Relaxed surfaces of K2VS2F (P-3m1)

Miller indices refer to the conventional cell with roughly a = 3.7 Å, c = 20.7 Å. A slab's termination, or an adsorbate's site, needn't be the most stable one. Unless it was free, the lattice is the bulk crystal's, which may come from another functional.

A (10-14) slab (16 F, 32 K, 32 S and 16 V atoms, net moment 32 μB), relaxed in r2SCAN with the first 48 atoms held:
96
Lattice="3.6089 0 0 0 48.8237 0 0 0 24.3552" pbc="T T F"
S 1.804 9.702 10.516
S 1.804 34.114 10.516
F 1.804 1.922 10.731
K 0 3.845 10.654
V 0 8.026 10.731
S 1.804 18.063 10.673
F 1.804 26.334 10.731
K 0 28.257 10.654
V 0 32.438 10.731
S 1.804 42.475 10.673
K 0 0 10.81
K 0 12.206 10.809
K 0 24.412 10.81
K 0 36.618 10.809
S 1.804 6.349 10.946
V 0 16.386 10.888
F 1.804 22.49 10.888
S 1.804 30.761 10.946
V 0 40.798 10.888
F 1.804 46.902 10.888
K 0 20.566 10.965
K 0 44.978 10.965
S 1.804 14.709 11.103
S 1.804 39.121 11.103
S 0 7.912 13.253
S 0 32.324 13.253
K 1.804 2.055 13.39
S 0 16.272 13.409
K 1.804 26.467 13.39
S 0 40.684 13.409
F 0 0.132 13.467
V 1.804 6.236 13.468
K 1.804 10.416 13.546
K 1.804 22.621 13.546
F 0 24.543 13.467
V 1.804 30.647 13.468
K 1.804 34.827 13.546
K 1.804 47.033 13.546
V 1.804 14.595 13.624
F 0 20.699 13.624
V 1.804 39.007 13.624
F 0 45.111 13.624
S 0 4.559 13.682
K 1.804 18.776 13.701
S 0 28.971 13.682
K 1.804 43.188 13.701
S 0 12.919 13.839
S 0 37.331 13.839
S 0 11.228 7.737
S 0 35.639 7.737
K 1.804 5.567 7.847
K 1.804 13.842 7.794
K 1.804 29.979 7.847
K 1.804 38.254 7.794
S 0 19.472 7.894
S 0 43.884 7.894
K 1.804 1.711 8.063
F 0 3.631 8.061
S 0 8.065 8.127
K 1.804 22.237 8.076
K 1.804 26.123 8.063
F 0 28.043 8.061
S 0 32.477 8.127
K 1.804 46.649 8.076
F 0 24.153 8.191
F 0 48.565 8.191
V 1.804 9.717 8.276
S 0 16.321 8.336
V 1.804 34.129 8.276
S 0 40.733 8.336
V 1.804 17.962 8.472
V 1.804 42.374 8.472
V 0 4.659 15.884
V 0 29.071 15.884
S 1.804 6.3 16.019
S 1.804 30.712 16.019
V 0 12.904 16.079
V 0 37.316 16.079
S 1.804 14.556 16.228
F 1.804 22.88 16.164
S 1.804 38.968 16.228
F 1.804 47.292 16.164
K 0 0.384 16.279
F 1.804 18.99 16.295
K 0 20.911 16.292
K 0 24.796 16.279
F 1.804 43.402 16.295
K 0 45.322 16.292
S 1.804 3.149 16.461
K 0 17.054 16.508
S 1.804 27.561 16.461
K 0 41.466 16.508
K 0 8.779 16.562
S 1.804 11.394 16.618
K 0 33.191 16.562
S 1.804 35.806 16.618

A (10-13) slab (32 F, 64 K, 64 S and 32 V atoms, net moment 64 μB), relaxed in r2SCAN with the first 68 atoms held:
192
Lattice="14.9394 0 0 -1.9881 22.4615 0 0 0 27.0542" pbc="T T F"
V 0.081 13.347 11.666
V 3.816 13.347 11.666
V 7.55 13.347 11.666
V 11.285 13.347 11.666
S 2.003 6.778 12.095
S 5.738 6.778 12.095
S 9.473 6.778 12.095
S 13.208 6.778 12.095
K 0.125 9.26 12.09
K 3.86 9.26 12.09
K 7.595 9.26 12.09
K 11.33 9.26 12.09
S 1.983 11.742 12.086
S 5.717 11.742 12.086
S 9.452 11.742 12.086
S 13.187 11.742 12.086
V 0.17 5.173 12.515
V 3.905 5.173 12.515
V 7.64 5.173 12.515
V 11.375 5.173 12.515
K 0.214 1.086 12.939
K 3.949 1.086 12.939
K 7.684 1.086 12.939
K 11.418 1.086 12.939
S 2.072 3.567 12.935
S 5.807 3.567 12.935
S 9.542 3.567 12.935
S 13.277 3.567 12.935
F 0.111 21.689 13.233
F 3.845 21.689 13.233
F 7.58 21.689 13.233
F 11.315 21.689 13.233
K -1.74 19.834 13.527
K 1.994 19.834 13.527
K 5.729 19.834 13.527
K 9.464 19.834 13.527
F 0.144 17.978 13.822
F 3.878 17.978 13.822
F 7.613 17.978 13.822
F 11.348 17.978 13.822
S 0.17 13.638 14.12
S 3.905 13.638 14.12
S 7.64 13.638 14.12
S 11.375 13.638 14.12
K 2.028 16.12 14.116
K 5.763 16.12 14.116
K 9.498 16.12 14.116
K 13.233 16.12 14.116
V 2.072 12.033 14.539
V 5.807 12.033 14.539
V 9.542 12.033 14.539
V 13.277 12.033 14.539
S 0.26 5.464 14.968
S 3.994 5.464 14.968
S 7.729 5.464 14.968
S 11.464 5.464 14.968
K 2.117 7.946 14.964
K 5.852 7.946 14.964
K 9.586 7.946 14.964
K 13.321 7.946 14.964
S 0.239 10.428 14.96
S 3.974 10.428 14.96
S 7.709 10.428 14.96
S 11.444 10.428 14.96
V 2.161 3.859 15.388
V 5.896 3.859 15.388
V 9.631 3.859 15.388
V 13.366 3.859 15.388
K -1.781 21.956 7.575
K 5.688 21.956 7.575
K 1.958 18.72 8.088
K 9.428 18.72 8.088
F -0.056 20.285 8.053
F 3.972 20.28 8.056
F 7.414 20.285 8.053
F 11.442 20.28 8.056
K 5.697 18.42 8.169
K 13.167 18.42 8.169
S 0.118 15.931 8.465
S 3.817 15.93 8.465
S 7.588 15.931 8.465
S 11.287 15.93 8.465
K 1.975 10.455 8.886
K 5.726 10.456 8.897
K 9.445 10.455 8.886
K 13.195 10.456 8.897
S 0.136 7.878 9.131
S 7.605 7.878 9.131
S 3.865 7.976 9.205
S 11.335 7.976 9.205
S 0.094 12.936 9.285
S 3.827 12.936 9.285
S 7.564 12.936 9.285
S 11.297 12.936 9.285
V 1.963 14.586 9.264
V 5.697 14.587 9.254
V 9.432 14.586 9.264
V 13.167 14.587 9.254
F 0.177 0.589 9.949
F 7.647 0.589 9.949
S 3.855 4.888 9.93
S 11.325 4.888 9.93
V 2.03 6.534 9.856
V 5.71 6.51 9.852
V 9.499 6.534 9.856
V 13.18 6.51 9.852
K 2.042 2.46 9.995
K 5.73 2.454 9.983
K 9.512 2.46 9.995
K 13.199 2.454 9.983
S 0.119 4.861 10.035
S 7.588 4.861 10.035
F 3.908 0.664 10.392
F 11.378 0.664 10.392
K 0.13 21.173 10.487
K 3.769 21.176 10.489
K 7.6 21.173 10.487
K 11.238 21.176 10.489
F 1.958 19.301 10.862
F 5.694 19.317 10.908
F 9.428 19.301 10.862
F 13.164 19.317 10.908
K 0.096 17.549 11.198
K 7.566 17.549 11.198
K 3.827 17.551 11.195
K 11.297 17.551 11.195
S 1.952 15.002 11.46
S 5.685 14.998 11.45
S 9.422 15.002 11.46
S 13.155 14.998 11.45
S 0.29 2.204 15.594
S 4.026 2.207 15.604
S 7.76 2.204 15.594
S 11.496 2.207 15.604
K 0.158 22.118 15.856
K 3.897 22.116 15.859
K 7.628 22.118 15.856
K 11.367 22.116 15.859
F 2.03 20.351 16.146
F 9.499 20.351 16.146
F -1.704 20.366 16.192
F 5.766 20.366 16.192
K 0.124 18.494 16.567
K 3.955 18.491 16.566
K 7.593 18.494 16.567
K 11.425 18.491 16.566
F 5.804 16.541 16.663
F 13.273 16.541 16.663
S 2.124 12.345 17.019
S 9.593 12.345 17.019
S 5.857 12.317 17.124
S 13.326 12.317 17.124
K 0.2 14.746 17.059
K 7.669 14.746 17.059
K 3.982 14.751 17.071
K 11.452 14.751 17.071
F 2.065 16.616 17.105
F 9.535 16.616 17.105
V 0.212 10.671 17.198
V 4.002 10.696 17.202
V 7.682 10.671 17.198
V 11.471 10.696 17.202
V 0.28 2.619 17.79
V 4.015 2.618 17.801
V 7.749 2.619 17.79
V 11.484 2.618 17.801
S 2.148 4.27 17.769
S 5.885 4.269 17.769
S 9.618 4.27 17.769
S 13.355 4.269 17.769
S 5.846 9.229 17.849
S 13.316 9.229 17.849
S 2.107 9.327 17.924
S 9.576 9.327 17.924
K 3.986 6.75 18.157
K 11.456 6.75 18.157
K 0.267 6.751 18.168
K 7.737 6.751 18.168
S 2.124 1.275 18.589
S 5.895 1.276 18.589
S 9.593 1.275 18.589
S 13.364 1.276 18.589
K 2.027 21.247 18.885
K 9.497 21.247 18.885
F 0.31 19.382 19.002
F 3.752 19.387 18.998
F 7.78 19.382 19.002
F 11.221 19.387 18.998
K -1.704 20.947 18.967
K 5.765 20.947 18.967
K 2.035 17.711 19.479
K 9.505 17.711 19.479

A (10-16) slab (32 F, 64 K, 64 S and 32 V atoms, net moment 64 μB), relaxed in r2SCAN with the first 104 atoms held:
192
Lattice="7.2178 0 0 0 28.5228 0 0 0 34.2953" pbc="T T F"
F 1.804 22.057 12.172
F 5.413 22.057 12.172
K 1.804 9.697 12.464
K 5.413 9.697 12.464
K 0 23.958 12.464
K 3.609 23.958 12.464
F 1.804 25.86 12.755
F 5.413 25.86 12.755
K 0 27.762 13.049
K 3.609 27.762 13.049
S 0 12.098 13.232
S 3.609 12.098 13.232
V 1.804 13.784 13.342
V 5.413 13.784 13.342
S 0 15.471 13.453
S 3.609 15.471 13.453
S 1.804 1.641 13.816
S 5.413 1.641 13.816
V 0 3.328 13.927
V 3.609 3.328 13.927
S 1.804 5.014 14.038
S 5.413 5.014 14.038
K 1.804 17.872 14.221
K 5.413 17.872 14.221
F 0 19.775 14.514
F 3.609 19.775 14.514
K 0 7.415 14.806
K 3.609 7.415 14.806
K 1.804 21.676 14.806
K 5.413 21.676 14.806
F 0 23.578 15.097
F 3.609 23.578 15.097
K 1.804 25.48 15.391
K 5.413 25.48 15.391
S 1.804 9.815 15.574
S 5.413 9.815 15.574
V 0 11.502 15.684
V 3.609 11.502 15.684
S 1.804 13.189 15.795
S 5.413 13.189 15.795
S 0 27.881 16.158
S 3.609 27.881 16.158
V 1.804 1.045 16.269
V 5.413 1.045 16.269
S 0 2.732 16.379
S 3.609 2.732 16.379
K 0 15.59 16.562
K 3.609 15.59 16.562
F 1.804 17.492 16.856
F 5.413 17.492 16.856
K 1.804 5.133 17.148
K 5.413 5.133 17.148
K 0 19.394 17.148
K 3.609 19.394 17.148
F 1.804 21.295 17.439
F 5.413 21.295 17.439
K 0 23.198 17.733
K 3.609 23.198 17.733
S 0 7.533 17.916
S 3.609 7.533 17.916
V 1.804 9.22 18.026
V 5.413 9.22 18.026
S 0 10.907 18.137
S 3.609 10.907 18.137
S 1.804 25.599 18.5
S 5.413 25.599 18.5
V 0 27.286 18.611
V 3.609 27.286 18.611
S 1.804 0.45 18.721
S 5.413 0.45 18.721
K 1.804 13.308 18.904
K 5.413 13.308 18.904
F 0 15.21 19.198
F 3.609 15.21 19.198
K 0 2.85 19.489
K 3.609 2.85 19.489
K 1.804 17.112 19.489
K 5.413 17.112 19.489
F 0 19.013 19.781
F 3.609 19.013 19.781
K 1.804 20.915 20.075
K 5.413 20.915 20.075
S 1.804 5.251 20.258
S 5.413 5.251 20.258
V 0 6.937 20.368
V 3.609 6.937 20.368
S 1.804 8.624 20.479
S 5.413 8.624 20.479
S 0 23.317 20.842
S 3.609 23.317 20.842
V 1.804 25.004 20.953
V 5.413 25.004 20.953
S 0 26.69 21.063
S 3.609 26.69 21.063
K 0 11.026 21.246
K 3.609 11.026 21.246
F 1.804 12.928 21.54
F 5.413 12.928 21.54
K 1.804 0.568 21.831
K 5.413 0.568 21.831
K 0 14.829 21.831
K 3.609 14.829 21.831
F 1.804 16.731 22.123
F 5.413 16.731 22.123
K 0 0.363 7.704
K 1.804 14.533 7.669
F 1.684 2.053 8.121
F 5.535 2.053 8.121
K 3.609 3.702 8.247
K 0.001 3.929 8.28
S 3.649 16.602 8.554
S 7.178 16.602 8.554
S 3.61 19.738 8.851
S 7.216 19.738 8.851
S 1.828 6.162 9.126
S 5.389 6.16 9.128
V 1.805 18.136 9.144
V 5.413 18.156 9.152
S 1.804 9.311 9.405
S 5.414 9.3 9.407
K 1.801 22.346 9.4
K 5.417 22.344 9.402
V 0.001 7.703 9.708
V 3.608 7.717 9.722
F 0 24.23 9.841
F 3.609 24.202 9.84
K 3.648 11.932 10.092
K 7.179 11.932 10.093
K 1.834 26.119 10.146
K 5.384 26.119 10.146
F 0 28.003 10.142
F 3.609 27.972 10.494
K 1.849 1.476 10.63
K 5.369 1.476 10.63
S 1.805 14.347 10.804
S 5.413 14.367 10.871
V 3.618 16.046 10.888
V 7.208 16.046 10.888
S 1.804 17.68 11.338
S 5.413 17.7 11.34
S 0 3.924 11.446
S 3.609 3.933 11.45
V 1.804 5.599 11.476
V 5.414 5.599 11.475
S 0 7.24 11.907
S 3.609 7.245 11.913
K 0.004 20.202 11.923
K 3.605 20.204 11.922
S 0 3.02 22.382
S 3.609 3.025 22.388
K 3.613 18.585 22.372
K 7.214 18.584 22.373
V 1.805 4.666 22.82
V 5.413 4.666 22.819
S 0 6.332 22.846
S 3.609 6.341 22.849
S 1.804 21.087 22.955
S 5.413 21.107 22.958
V 0.01 22.742 23.407
V 3.599 22.742 23.407
S 1.805 24.42 23.424
S 5.413 24.441 23.491
K 1.76 8.79 23.666
K 5.458 8.79 23.665
F 0 10.816 23.8
K 1.775 12.669 24.149
K 5.443 12.669 24.149
F 3.609 10.784 24.153
K 0.039 26.855 24.203
K 3.57 26.855 24.203
F 0 14.586 24.455
F 3.609 14.558 24.454
V 7.217 2.548 24.573
V 3.61 2.562 24.587
S 1.806 0.965 24.888
S 5.413 0.953 24.89
K 1.808 16.444 24.893
K 5.41 16.442 24.895
V 1.804 20.632 25.143
S 1.781 4.105 25.168
S 5.437 4.103 25.17
V 5.413 20.652 25.152
S 0.002 19.049 25.445
S 3.607 19.05 25.444
S 0.04 22.187 25.741
S 3.569 22.186 25.741
K 3.61 6.335 26.015
K 0 6.563 26.048
F 1.926 8.212 26.174
F 5.292 8.212 26.173
K 3.609 9.901 26.591
K 5.413 24.255 26.627

A (11-22) slab (24 F, 48 K, 48 S and 24 V atoms, net moment 48 μB), relaxed in r2SCAN with the first 52 atoms held:
144
Lattice="13.0801 0 0 6.8266 20.7435 0 0 0 26.2215" pbc="T T F"
K 6.683 9.43 11.334
K 13.223 9.43 11.334
K 10.097 19.802 11.334
K 16.637 19.802 11.334
F 1.118 0.6 11.606
F 7.658 0.6 11.606
S 4.539 11.651 11.726
S 11.079 11.651 11.726
K 5.506 2.143 11.879
K 12.046 2.143 11.879
V 8.907 12.916 11.95
V 15.447 12.916 11.95
S 6.734 14.182 12.173
S 13.274 14.182 12.173
S 3.362 4.364 12.271
S 9.902 4.364 12.271
V 7.73 5.63 12.495
V 14.27 5.63 12.495
K 11.131 16.403 12.566
K 17.671 16.403 12.566
S 5.558 6.895 12.718
S 12.098 6.895 12.718
F 8.978 17.946 12.838
F 15.518 17.946 12.838
K 3.413 9.116 13.111
K 9.953 9.116 13.111
K 6.827 19.488 13.111
K 13.367 19.488 13.111
F 4.388 0.286 13.383
F 10.928 0.286 13.383
S 7.809 11.337 13.503
S 14.349 11.337 13.503
K 2.236 1.829 13.656
K 8.776 1.829 13.656
V 5.637 12.602 13.727
V 12.177 12.602 13.727
S 6.632 4.05 14.048
S 13.172 4.05 14.048
S 10.004 13.868 13.95
S 16.544 13.868 13.95
V 4.46 5.316 14.272
V 11 5.316 14.272
K 7.861 16.089 14.343
K 14.401 16.089 14.343
S 2.288 6.581 14.495
S 8.828 6.581 14.495
F 12.248 17.633 14.615
F 18.788 17.633 14.615
K 6.683 8.802 14.888
K 13.223 8.802 14.888
K 10.097 19.174 14.888
K 16.637 19.174 14.888
K 12.755 12.461 6.464
S 15.881 12.78 7.035
S 9.78 12.632 7.228
K 12.583 3.994 7.53
K 16.45 20.701 7.758
S 13.65 7.455 8.021
F 7.592 1.301 8.085
F 13.564 1.771 8.08
K 5.568 2.88 8.097
S 6.82 7.622 8.306
K 9.338 9.601 8.377
K 16.195 9.658 8.49
S 6.691 14.519 8.553
S 13.147 14.647 8.607
S 3.451 5.233 8.728
S 9.947 5.426 8.699
K 17.614 16.872 8.749
K 10.887 17.015 8.752
V 8.646 13.415 8.892
V 15.104 13.495 8.886
F 15.669 18.678 9.098
V 14.617 6.183 9.437
F 8.989 18.577 9.369
K 6.986 20.366 9.363
V 7.951 6.223 9.458
K 13.351 20.242 9.515
F 10.829 0.79 9.786
F 4.518 1.103 9.759
K 2.232 2.418 9.799
K 8.92 2.563 9.91
S 14.227 11.798 10.025
S 7.747 11.771 10.081
V 5.75 13.239 10.343
S 16.582 14.491 10.35
V 12.214 13.276 10.381
S 10.013 14.518 10.388
S 6.62 4.656 10.47
S 13.163 4.722 10.461
K 7.787 16.771 10.649
K 14.405 16.816 10.59
V 4.402 5.837 10.848
F 18.709 18.205 10.813
V 10.918 5.868 10.865
F 12.235 18.237 10.858
S 2.445 7.35 11.086
S 8.942 7.334 11.12
S 4.382 10.882 15.135
S 10.964 10.898 15.101
F 1.197 0.028 15.408
V 8.989 12.364 15.356
V 15.505 12.395 15.373
F 14.499 20.738 15.364
K 5.502 1.416 15.631
K 12.12 1.461 15.572
S 9.894 3.715 15.833
V 7.692 4.956 15.841
S 6.744 13.51 15.761
S 13.287 13.576 15.752
S 3.325 3.741 15.872
V 14.157 4.993 15.879
S 12.159 6.461 16.14
S 5.68 6.434 16.196
K 10.986 15.669 16.312
K 17.675 15.814 16.423
F 9.078 17.442 16.435
F 15.389 17.129 16.462
K 13.383 18.734 16.706
V 5.29 12.049 16.785
V 11.956 12.009 16.763
K 6.667 18.609 16.859
F 17.744 20.399 16.853
F 11.064 20.298 17.124
V 4.803 4.737 17.335
V 11.261 4.817 17.33
K 9.02 1.217 17.47
K 2.292 1.36 17.473
S 9.96 12.807 17.523
S 16.455 12.999 17.494
S 6.76 3.585 17.614
S 13.216 3.713 17.669
K 3.712 8.574 17.732
K 10.569 8.631 17.845
S 13.087 10.611 17.915
K 14.338 15.352 18.125
F 6.343 16.461 18.141
F 12.315 16.931 18.136
S 6.256 10.777 18.201
K 10.283 18.275 18.464
K 7.324 14.239 18.691
S 10.127 5.6 18.993
S 4.026 5.452 19.186
K 7.152 5.771 19.758

A (11-20) slab (24 F, 48 K, 48 S and 24 V atoms, net moment 48 μB), relaxed in r2SCAN with the first 48 atoms held:
144
Lattice="13.0801 0 0 6.8266 20.4272 0 0 0 24.5822" pbc="T T F"
K 0 0 11.389
K 6.54 0 11.389
F 4.388 1.565 11.389
F 10.928 1.565 11.389
K 2.236 3.133 11.389
K 8.776 3.133 11.389
S 6.632 5.388 11.389
S 13.172 5.388 11.389
V 4.46 6.673 11.389
V 11 6.673 11.389
S 8.828 7.958 11.389
S 15.368 7.958 11.389
K 6.683 10.214 11.389
K 13.223 10.214 11.389
S 4.539 12.469 11.389
S 11.079 12.469 11.389
V 8.907 13.754 11.389
V 15.447 13.754 11.389
S 6.734 15.04 11.389
S 13.274 15.04 11.389
K 11.131 17.295 11.389
K 17.671 17.295 11.389
F 8.978 18.862 11.389
F 15.518 18.862 11.389
K 3.27 0 13.193
K 9.81 0 13.193
F 1.118 1.565 13.193
F 7.658 1.565 13.193
K 5.506 3.132 13.193
K 12.046 3.132 13.193
S 3.362 5.388 13.193
S 9.902 5.388 13.193
V 7.73 6.673 13.193
V 14.27 6.673 13.193
S 5.558 7.958 13.193
S 12.098 7.958 13.193
K 3.413 10.213 13.193
K 9.953 10.213 13.193
S 7.809 12.469 13.193
S 14.349 12.469 13.193
V 5.637 13.754 13.193
V 12.177 13.754 13.193
S 10.004 15.04 13.193
S 16.544 15.04 13.193
K 7.861 17.295 13.193
K 14.401 17.295 13.193
F 12.248 18.862 13.193
F 18.788 18.862 13.193
S 5.156 5.492 6.811
S 11.696 5.492 6.811
S 8.107 14.843 6.817
S 14.647 14.843 6.817
K 10.446 16.974 7.059
K 16.986 16.974 7.059
K 6.684 10.224 7.217
K 13.224 10.224 7.217
K 2.761 3.238 7.309
K 9.301 3.238 7.309
S 8.764 7.687 7.73
S 15.304 7.687 7.73
S 4.59 12.731 7.735
S 11.131 12.731 7.735
F 8.901 18.821 7.738
F 15.441 18.821 7.738
K 6.863 20.415 7.704
K 13.403 20.415 7.704
F 4.532 1.526 7.774
F 11.072 1.526 7.774
V 4.174 6.671 8.277
V 10.714 6.671 8.277
V 9.166 13.724 8.29
V 15.706 13.724 8.29
F 1.251 1.726 9.24
F 7.791 1.726 9.24
K 5.633 3.173 9.342
K 12.173 3.173 9.342
K 3.415 10.205 9.368
K 9.955 10.205 9.368
K 7.753 17.262 9.377
K 14.293 17.262 9.377
K 10.122 20.399 9.415
K 16.662 20.399 9.415
S 5.594 7.996 9.51
S 12.134 7.996 9.51
S 7.765 12.406 9.538
S 14.305 12.406 9.538
F 12.285 18.863 9.467
F 18.825 18.863 9.467
S 3.244 5.258 9.734
S 9.784 5.258 9.734
V 7.803 6.756 9.726
V 14.343 6.756 9.726
V 5.564 13.669 9.729
V 12.104 13.669 9.729
S 10.12 15.17 9.711
S 16.66 15.17 9.711
S 6.853 15.169 14.848
S 13.393 15.169 14.848
S 6.517 5.258 14.871
S 13.057 5.258 14.871
V 4.533 6.758 14.853
V 11.073 6.758 14.853
V 8.834 13.671 14.856
V 15.374 13.671 14.856
S 8.872 8.022 15.044
S 15.412 8.022 15.044
F 4.352 1.565 15.115
F 10.892 1.565 15.115
S 4.502 12.431 15.073
S 11.042 12.431 15.073
K 6.515 0.028 15.167
K 13.055 0.028 15.167
K 2.343 3.165 15.205
K 8.883 3.165 15.205
K 6.682 10.222 15.214
K 13.222 10.222 15.214
K 11.003 17.254 15.24
K 17.543 17.254 15.24
F 8.846 18.701 15.342
F 15.386 18.701 15.342
V 7.471 6.703 16.292
V 14.011 6.703 16.292
V 5.923 13.756 16.305
V 12.463 13.756 16.305
F 1.195 1.606 16.845
F 7.735 1.606 16.845
S 5.506 7.696 16.848
S 12.046 7.696 16.848
F 12.105 18.901 16.808
F 18.645 18.901 16.808
K 3.234 0.012 16.878
K 9.774 0.012 16.878
S 7.873 12.74 16.852
S 14.413 12.74 16.852
K 7.336 17.19 17.273
K 13.876 17.19 17.273
K 3.412 10.204 17.365
K 9.952 10.204 17.365
K 6.191 3.453 17.523
K 12.731 3.453 17.523
S 1.989 5.584 17.766
S 8.529 5.584 17.766
S 11.481 14.935 17.771
S 18.021 14.935 17.771

A (10-12) slab (16 F, 32 K, 32 S and 16 V atoms, net moment 32 μB), relaxed in r2SCAN with the first 36 atoms held:
96
Lattice="7.2178 0 0 0 21.5377 0 0 0 27.9657" pbc="T T F"
V 0 3.597 11.868
V 3.609 3.597 11.868
K 1.804 14.749 12.009
K 5.413 14.749 12.009
S 0 12.253 12.363
S 3.609 12.253 12.363
S 1.804 2.03 12.502
S 5.413 2.03 12.502
K 0 21.071 12.855
K 3.609 21.071 12.855
V 1.804 10.685 12.996
V 5.413 10.685 12.996
F 1.804 19.231 13.418
F 5.413 19.231 13.418
S 0 9.119 13.63
S 3.609 9.119 13.63
K 1.804 6.623 13.983
K 5.413 6.623 13.983
K 0 17.392 13.983
K 3.609 17.392 13.983
S 0 4.127 14.335
S 3.609 4.127 14.335
F 1.804 15.553 14.547
F 5.413 15.553 14.547
V 1.804 2.561 14.969
V 5.413 2.561 14.969
K 0 13.712 15.11
K 3.609 13.712 15.11
S 1.804 11.216 15.464
S 5.413 11.216 15.464
S 0 0.993 15.603
S 3.609 0.993 15.603
K 1.804 20.035 15.957
K 5.413 20.035 15.957
V 0 9.649 16.098
V 3.609 9.649 16.098
K 1.804 8.188 7.58
K 7.215 18.936 7.719
S 0.01 5.793 8.314
S 3.598 5.798 8.319
F 1.692 17.346 8.42
F 5.545 17.322 8.422
K 3.607 15.711 8.656
K 0.028 15.494 8.831
S 1.799 12.919 9.169
V 1.803 4.582 9.323
V 5.414 4.576 9.316
S 5.372 13.126 9.303
S 0.003 2.933 9.521
S 3.606 2.945 9.517
K 1.831 0.509 9.775
K 5.388 0.512 9.774
F 7.216 20.204 10.014
V 3.635 11.743 10.168
V 7.16 11.747 10.156
S 5.401 10.125 10.344
F 3.612 20.31 10.412
S 1.793 10.075 10.475
K 3.653 7.714 10.799
K 7.159 7.714 10.793
K 1.847 18.368 10.784
K 5.371 18.355 10.779
F 0.01 16.532 11.44
F 3.6 16.513 11.411
S 1.803 5.249 11.457
S 5.413 5.234 11.464
S 1.804 8.012 16.502
S 5.412 7.997 16.508
F 3.619 18.252 16.525
F 7.209 18.271 16.555
K 0.045 5.532 17.167
K 3.551 5.532 17.173
K 1.763 16.429 17.187
K 5.457 16.415 17.182
S 5.402 3.171 17.492
S 1.794 3.121 17.621
F 0.004 14.474 17.553
V 0.027 1.503 17.798
V 3.553 1.499 17.81
F 3.607 14.579 17.952
K 1.779 12.734 18.192
K 5.44 12.737 18.191
S 3.612 10.313 18.445
S 7.215 10.301 18.449
V 1.805 8.67 18.65
V 5.412 8.664 18.643
S 1.765 0.12 18.663
S 5.409 0.326 18.796
K 3.638 19.289 19.134
K -0.001 19.073 19.309
F 5.302 17.438 19.545
F 1.937 17.462 19.544
S 7.207 7.448 19.647
S 3.619 7.453 19.652
K 3.607 15.847 20.246
K 5.413 5.058 20.386
